Relaxed surfaces of CdAl2Te4 (I-4)

Miller indices refer to the conventional cell with roughly a = 6.2 Å, c = 11.7 Å. A slab's termination, or an adsorbate's site, needn't be the most stable one. Unless it was free, the lattice is the bulk crystal's, which may come from another functional.

A (101) slab (6 Al, 3 Cd and 12 Te atoms), relaxed in r2SCAN+rVV10 with the first 7 atoms held:
21
Lattice="6.1947 0 0 -3.0973 6.6518 0 0 0 29.4214" pbc="T T F"
Te 1.52 5.993 12.672
Cd 3.097 3.767 13.418
Te 1.401 1.597 14.058
Al 0 6.372 14.789
Te -1.52 4.413 15.675
Al 0 2.325 16.159
Te 4.794 0.181 16.749
Te 4.445 2.205 7.045
Cd 5.811 0.331 8.435
Te 1.409 4.501 8.564
Al 3.183 2.64 9.192
Te 1.677 0.705 10.271
Al -0.013 5.185 10.641
Te -1.416 3.081 11.294
Te 1.482 3.107 18.217
Cd 3.139 0.956 18.866
Te -1.593 5.336 19.492
Al 0.026 3.407 20.368
Al 2.71 5.845 21.112
Te 4.638 1.484 21.28
Te 1.519 4.028 22.4

A (100) slab (8 Al, 4 Cd and 16 Te atoms), relaxed in r2SCAN+rVV10:
28
Lattice="6.1947 0 0 0 11.7733 0 0 0 27.0652" pbc="T T F"
Te 1.311 7.294 6.992
Te 4.687 10.358 7.276
Al 0.046 8.761 8.618
Cd 2.737 6.43 9.096
Al 3.494 11.292 9.261
Te 4.583 1.659 10.239
Te 1.444 4.259 10.438
Te 1.578 10.093 10.421
Te 4.79 7.559 10.557
Cd 6.193 0.06 11.986
Al 3.087 2.949 12.014
Al 6.185 5.844 11.955
Te 1.512 7.487 13.366
Te 4.793 4.273 13.523
Te 4.499 10.16 13.542
Te 1.586 1.6 13.699
Cd 3.099 5.947 15.079
Al 0.01 8.836 15.051
Al 3.107 11.73 15.11
Te 4.502 1.673 16.508
Te 1.52 4.207 16.644
Te 1.653 10.146 16.627
Te 4.709 7.546 16.826
Al 5.799 5.405 17.804
Cd 0.36 0.543 17.969
Al 3.052 2.875 18.447
Te 4.605 4.472 19.789
Te 1.786 1.407 20.073

A (101) slab (6 Al, 3 Cd and 12 Te atoms), relaxed in r2SCAN+rVV10 with the first 9 atoms held:
21
Lattice="6.1947 0 0 -3.0973 6.6518 0 0 0 30.1863" pbc="T T F"
Cd 3.097 3.767 12.032
Te 1.401 1.597 12.672
Al 0 6.372 13.403
Te -1.52 4.413 14.289
Al 0 2.325 14.773
Te 4.794 0.181 15.363
Te 1.52 3.109 16.768
Cd 3.097 0.883 17.514
Te -1.697 5.365 18.154
Te 1.585 4.626 7.309
Te 1.484 0.514 8.497
Al 2.707 2.718 8.531
Al -0.023 5.262 9.233
Te -1.337 3.032 9.952
Te 1.497 5.981 11.317
Al -0.007 3.449 18.836
Te 4.638 1.525 19.799
Al 3.142 6.132 20.28
Te 1.728 3.908 20.83
Cd -0.066 5.565 21.888
Te 0.898 0.213 22.624

A (110) slab (8 Al, 4 Cd and 16 Te atoms), relaxed in r2SCAN+rVV10 with the first 14 atoms held:
28
Lattice="7.3376 0 0 -2.1078 7.0283 0 0 0 29.9202" pbc="T T F"
Te -0.857 5.992 11.57
Al 3.669 0 11.695
Te 3.967 2.613 11.819
Te 0.08 2.826 13.8
Cd 0 0 13.885
Al 2.615 3.514 13.885
Te 2.546 6.14 13.97
Te 3.866 2.478 15.951
Al -1.054 3.514 16.075
Te -0.756 6.128 16.2
Te 2.695 6.34 18.181
Al 0 0 18.265
Te -0.069 2.626 18.35
Cd 2.615 3.514 18.265
Te 3.901 2.483 7.027
Te -0.894 6.157 7.348
Al 5.866 3.739 7.898
Cd 2.718 3.495 9.308
Al 0.017 0.01 9.449
Te 2.705 6.339 9.45
Te 0.05 2.628 9.713
Al 3.652 0.044 20.425
Te -0.86 5.981 20.366
Te 3.986 2.672 20.658
Cd 7.125 0.483 22.123
Al 2.158 3.675 22.166
Te 2.519 6.208 22.739
Te 0.237 2.782 23.48
